Relaxed structures from a DFT study of OBO adsorbed on Rh(211)

They can include metastable forms and reference structures, such as a clean host or a free molecule. Learned potentials proposed many of the starting structures, and made any amorphous part.

A slab (BO2Rh72), relaxed in rev-vdW-DF2 with the first 36 atoms held:
75
Lattice="10.4379 0 0 -2.0876 10.227 0 0 0 25" pbc="T T F"
Rh 9.394 0.852 6
Rh 7.307 2.557 6
Rh 5.219 4.261 6
Rh 3.131 5.966 6
Rh 1.044 7.67 6
Rh -1.044 9.375 6
Rh 3.479 0 6.778
Rh 1.392 1.704 6.778
Rh -0.696 3.409 6.778
Rh 7.654 5.114 6.778
Rh 5.567 6.818 6.778
Rh 3.479 8.523 6.778
Rh 5.915 0.852 7.556
Rh 3.827 2.557 7.556
Rh 1.74 4.261 7.556
Rh -0.348 5.966 7.556
Rh 8.002 7.67 7.556
Rh 5.915 9.375 7.556
Rh 0 0 8.334
Rh 8.35 1.704 8.334
Rh 6.263 3.409 8.334
Rh 4.175 5.114 8.334
Rh 2.088 6.818 8.334
Rh 0 8.523 8.334
Rh 2.436 0.852 9.112
Rh 0.348 2.557 9.112
Rh 8.698 4.261 9.112
Rh 6.611 5.966 9.112
Rh 4.523 7.67 9.112
Rh 2.436 9.375 9.112
Rh 6.959 0 9.89
Rh 4.871 1.704 9.89
Rh 2.783 3.409 9.89
Rh 0.696 5.114 9.89
Rh -1.392 6.818 9.89
Rh 6.959 8.523 9.89
Rh 7.3 2.549 10.646
Rh 3.124 5.946 10.643
Rh -1.062 9.364 10.643
Rh 9.381 0.84 10.652
Rh 5.21 4.246 10.652
Rh 1.034 7.659 10.662
Rh 1.371 1.679 11.396
Rh 9.723 3.386 11.396
Rh 7.635 5.09 11.396
Rh 5.546 6.793 11.396
Rh 3.453 8.497 11.411
Rh 1.372 10.196 11.411
Rh 5.9 0.834 12.187
Rh 3.826 2.555 12.172
Rh 1.725 4.273 12.184
Rh -0.355 5.957 12.174
Rh 8.016 7.659 12.183
Rh 5.913 9.373 12.172
Rh 8.35 1.704 13.033
Rh 6.262 3.408 13.033
Rh 4.166 5.112 13.023
Rh 8.35 10.218 13.023
Rh 2.08 6.813 13.065
Rh -0.004 8.515 13.064
Rh 2.414 0.867 13.691
Rh 0.336 2.556 13.693
Rh 8.667 4.223 13.683
Rh 6.613 5.954 13.693
Rh 4.541 7.651 13.691
Rh 2.448 9.391 13.752
Rh 4.844 1.708 14.414
Rh 2.749 3.371 14.409
Rh 6.928 8.481 14.409
Rh 4.88 10.201 14.414
Rh 0.702 5.038 14.471
Rh 8.971 6.809 14.471
B 1.069 7.7 15.005
O 0.278 6.732 15.61
O 1.837 8.639 15.553

A slab (BO2Rh72), relaxed in rev-vdW-DF2 with the first 36 atoms held:
75
Lattice="10.4379 0 0 -2.0876 10.227 0 0 0 25" pbc="T T F"
Rh 9.394 0.852 6
Rh 7.307 2.557 6
Rh 5.219 4.261 6
Rh 3.131 5.966 6
Rh 1.044 7.67 6
Rh -1.044 9.375 6
Rh 3.479 0 6.778
Rh 1.392 1.704 6.778
Rh -0.696 3.409 6.778
Rh 7.654 5.114 6.778
Rh 5.567 6.818 6.778
Rh 3.479 8.523 6.778
Rh 5.915 0.852 7.556
Rh 3.827 2.557 7.556
Rh 1.74 4.261 7.556
Rh -0.348 5.966 7.556
Rh 8.002 7.67 7.556
Rh 5.915 9.375 7.556
Rh 0 0 8.334
Rh 8.35 1.704 8.334
Rh 6.263 3.409 8.334
Rh 4.175 5.114 8.334
Rh 2.088 6.818 8.334
Rh 0 8.523 8.334
Rh 2.436 0.852 9.112
Rh 0.348 2.557 9.112
Rh 8.698 4.261 9.112
Rh 6.611 5.966 9.112
Rh 4.523 7.67 9.112
Rh 2.436 9.375 9.112
Rh 6.959 0 9.89
Rh 4.871 1.704 9.89
Rh 2.783 3.409 9.89
Rh 0.696 5.114 9.89
Rh -1.392 6.818 9.89
Rh 6.959 8.523 9.89
Rh 9.377 0.841 10.643
Rh 5.213 4.253 10.646
Rh 1.037 7.651 10.643
Rh 7.293 2.544 10.652
Rh 3.122 5.95 10.652
Rh -1.053 9.363 10.663
Rh 1.372 1.673 11.411
Rh 9.722 3.383 11.396
Rh 7.635 5.09 11.396
Rh 5.548 6.795 11.396
Rh 3.458 8.498 11.396
Rh 1.365 10.202 11.411
Rh 5.913 0.851 12.172
Rh 3.813 2.539 12.187
Rh 1.739 4.259 12.172
Rh -0.362 5.978 12.184
Rh 7.995 7.661 12.174
Rh 5.929 9.363 12.184
Rh 8.351 1.696 13.023
Rh 6.262 3.409 13.033
Rh 4.175 5.113 13.033
Rh 2.079 6.817 13.023
Rh -0.007 8.517 13.065
Rh 8.346 10.219 13.065
Rh 0.326 2.572 13.691
Rh 8.687 4.261 13.693
Rh 6.579 5.928 13.683
Rh 4.525 7.659 13.693
Rh 2.455 9.356 13.691
Rh 2.449 0.869 13.752
Rh 4.881 1.679 14.414
Rh 2.756 3.413 14.414
Rh 0.662 5.076 14.409
Rh 4.841 10.186 14.409
Rh 9.051 6.744 14.471
Rh 6.884 8.512 14.471
B -1.019 9.406 15.007
O 1.835 0.119 15.555
O 8.629 8.438 15.611

A slab (BO2Rh72), relaxed in rev-vdW-DF2 with the first 36 atoms held:
75
Lattice="10.4379 0 0 -2.0876 10.227 0 0 0 25" pbc="T T F"
Rh 9.394 0.852 6
Rh 7.307 2.557 6
Rh 5.219 4.261 6
Rh 3.131 5.966 6
Rh 1.044 7.67 6
Rh -1.044 9.375 6
Rh 3.479 0 6.778
Rh 1.392 1.704 6.778
Rh -0.696 3.409 6.778
Rh 7.654 5.114 6.778
Rh 5.567 6.818 6.778
Rh 3.479 8.523 6.778
Rh 5.915 0.852 7.556
Rh 3.827 2.557 7.556
Rh 1.74 4.261 7.556
Rh -0.348 5.966 7.556
Rh 8.002 7.67 7.556
Rh 5.915 9.375 7.556
Rh 0 0 8.334
Rh 8.35 1.704 8.334
Rh 6.263 3.409 8.334
Rh 4.175 5.114 8.334
Rh 2.088 6.818 8.334
Rh 0 8.523 8.334
Rh 2.436 0.852 9.112
Rh 0.348 2.557 9.112
Rh 8.698 4.261 9.112
Rh 6.611 5.966 9.112
Rh 4.523 7.67 9.112
Rh 2.436 9.375 9.112
Rh 6.959 0 9.89
Rh 4.871 1.704 9.89
Rh 2.783 3.409 9.89
Rh 0.696 5.114 9.89
Rh -1.392 6.818 9.89
Rh 6.959 8.523 9.89
Rh 9.388 0.844 10.646
Rh 5.212 4.242 10.643
Rh 1.026 7.659 10.643
Rh 7.297 2.541 10.652
Rh 3.122 5.954 10.663
Rh -1.057 9.363 10.652
Rh 1.373 1.681 11.396
Rh 9.723 3.386 11.396
Rh 7.633 5.088 11.396
Rh 5.54 6.792 11.411
Rh 3.46 8.491 11.411
Rh 1.371 10.201 11.396
Rh 5.914 0.85 12.172
Rh 3.813 2.569 12.184
Rh 1.732 4.252 12.174
Rh -0.334 5.954 12.183
Rh 8 7.669 12.172
Rh 5.9 9.357 12.187
Rh 10.437 0 13.033
Rh 8.35 1.704 13.033
Rh 6.254 3.408 13.023
Rh 0 8.514 13.023
Rh 4.167 5.109 13.069
Rh 2.082 6.811 13.061
Rh 2.423 0.852 13.693
Rh 0.317 2.518 13.683
Rh 8.7 4.25 13.693
Rh 6.629 5.947 13.691
Rh 2.414 9.389 13.691
Rh 4.535 7.687 13.752
Rh 6.931 0.004 14.414
Rh 4.836 1.667 14.409
Rh 9.016 6.777 14.409
Rh 6.967 8.497 14.414
Rh 2.788 3.333 14.471
Rh 0.622 5.104 14.471
B 3.167 5.986 15.006
O 2.366 5.026 15.611
O 3.921 6.936 15.553

A slab (BO2Rh72), relaxed in rev-vdW-DF2 with the first 36 atoms held:
75
Lattice="10.4379 0 0 -2.0876 10.227 0 0 0 25" pbc="T T F"
Rh 9.394 0.852 6
Rh 7.307 2.557 6
Rh 5.219 4.261 6
Rh 3.131 5.966 6
Rh 1.044 7.67 6
Rh -1.044 9.375 6
Rh 3.479 0 6.778
Rh 1.392 1.704 6.778
Rh -0.696 3.409 6.778
Rh 7.654 5.114 6.778
Rh 5.567 6.818 6.778
Rh 3.479 8.523 6.778
Rh 5.915 0.852 7.556
Rh 3.827 2.557 7.556
Rh 1.74 4.261 7.556
Rh -0.348 5.966 7.556
Rh 8.002 7.67 7.556
Rh 5.915 9.375 7.556
Rh 0 0 8.334
Rh 8.35 1.704 8.334
Rh 6.263 3.409 8.334
Rh 4.175 5.114 8.334
Rh 2.088 6.818 8.334
Rh 0 8.523 8.334
Rh 2.436 0.852 9.112
Rh 0.348 2.557 9.112
Rh 8.698 4.261 9.112
Rh 6.611 5.966 9.112
Rh 4.523 7.67 9.112
Rh 2.436 9.375 9.112
Rh 6.959 0 9.89
Rh 4.871 1.704 9.89
Rh 2.783 3.409 9.89
Rh 0.696 5.114 9.89
Rh -1.392 6.818 9.89
Rh 6.959 8.523 9.89
Rh 7.299 2.547 10.649
Rh 5.215 4.241 10.64
Rh 3.113 5.957 10.64
Rh 1.036 7.661 10.648
Rh 9.387 0.841 10.654
Rh -1.054 9.366 10.654
Rh 1.373 1.681 11.397
Rh 9.722 3.389 11.399
Rh 7.616 5.104 11.437
Rh 5.544 6.79 11.396
Rh 3.477 8.483 11.437
Rh 1.376 10.203 11.399
Rh 5.914 0.852 12.172
Rh 3.823 2.551 12.181
Rh 1.735 4.257 12.181
Rh -0.349 5.965 12.172
Rh 7.998 7.665 12.178
Rh 5.911 9.37 12.177
Rh 0.004 0.005 13.039
Rh 8.353 1.706 13.031
Rh 6.276 3.391 13.025
Rh 4.148 5.08 13.012
Rh 2.068 6.827 13.026
Rh 0.001 8.525 13.031
Rh 2.433 0.855 13.704
Rh 0.351 2.555 13.704
Rh 8.693 4.252 13.697
Rh 6.592 5.952 13.749
Rh 4.513 7.649 13.749
Rh 2.427 9.368 13.697
Rh 4.859 1.652 14.414
Rh 0.647 5.092 14.414
Rh 9.038 6.79 14.412
Rh 6.983 8.553 14.408
Rh 4.844 10.213 14.412
Rh 2.761 3.382 14.464
B 4.388 5.38 15.157
O 5.232 6.409 15.426
O 3.675 4.515 15.869

A slab (BO2Rh72), relaxed in rev-vdW-DF2 with the first 36 atoms held:
75
Lattice="10.4379 0 0 -2.0876 10.227 0 0 0 25" pbc="T T F"
Rh 9.394 0.852 6
Rh 7.307 2.557 6
Rh 5.219 4.261 6
Rh 3.131 5.966 6
Rh 1.044 7.67 6
Rh -1.044 9.375 6
Rh 3.479 0 6.778
Rh 1.392 1.704 6.778
Rh -0.696 3.409 6.778
Rh 7.654 5.114 6.778
Rh 5.567 6.818 6.778
Rh 3.479 8.523 6.778
Rh 5.915 0.852 7.556
Rh 3.827 2.557 7.556
Rh 1.74 4.261 7.556
Rh -0.348 5.966 7.556
Rh 8.002 7.67 7.556
Rh 5.915 9.375 7.556
Rh 0 0 8.334
Rh 8.35 1.704 8.334
Rh 6.263 3.409 8.334
Rh 4.175 5.114 8.334
Rh 2.088 6.818 8.334
Rh 0 8.523 8.334
Rh 2.436 0.852 9.112
Rh 0.348 2.557 9.112
Rh 8.698 4.261 9.112
Rh 6.611 5.966 9.112
Rh 4.523 7.67 9.112
Rh 2.436 9.375 9.112
Rh 6.959 0 9.89
Rh 4.871 1.704 9.89
Rh 2.783 3.409 9.89
Rh 0.696 5.114 9.89
Rh -1.392 6.818 9.89
Rh 6.959 8.523 9.89
Rh 9.379 0.834 10.656
Rh 7.29 2.543 10.654
Rh 5.206 4.248 10.654
Rh 3.121 5.953 10.656
Rh 1.034 7.655 10.654
Rh -1.054 9.355 10.654
Rh 1.372 1.679 11.395
Rh 9.721 3.384 11.395
Rh 7.635 5.094 11.394
Rh 5.547 6.799 11.398
Rh 3.465 8.5 11.399
Rh 1.377 10.204 11.394
Rh 5.925 0.84 12.199
Rh 3.832 2.551 12.179
Rh 1.74 4.261 12.175
Rh -0.355 5.969 12.179
Rh 7.988 7.678 12.199
Rh 5.914 9.373 12.219
Rh 0.002 0.001 13.026
Rh 8.351 1.707 13.027
Rh 6.265 3.413 13.037
Rh 4.175 5.116 13.042
Rh 2.09 6.819 13.042
Rh 0.004 8.526 13.036
Rh 2.421 0.846 13.689
Rh 0.343 2.551 13.69
Rh 8.695 4.245 13.689
Rh 6.607 5.948 13.69
Rh 4.514 7.659 13.696
Rh 2.419 9.368 13.69
Rh 4.812 1.681 14.412
Rh 2.746 3.369 14.413
Rh 0.664 5.068 14.413
Rh 9.036 6.756 14.412
Rh 6.902 0.011 14.464
Rh 6.981 8.47 14.464
O 7.144 0.124 16.547
O 7.045 8.729 16.548
B 6.045 9.532 16.473
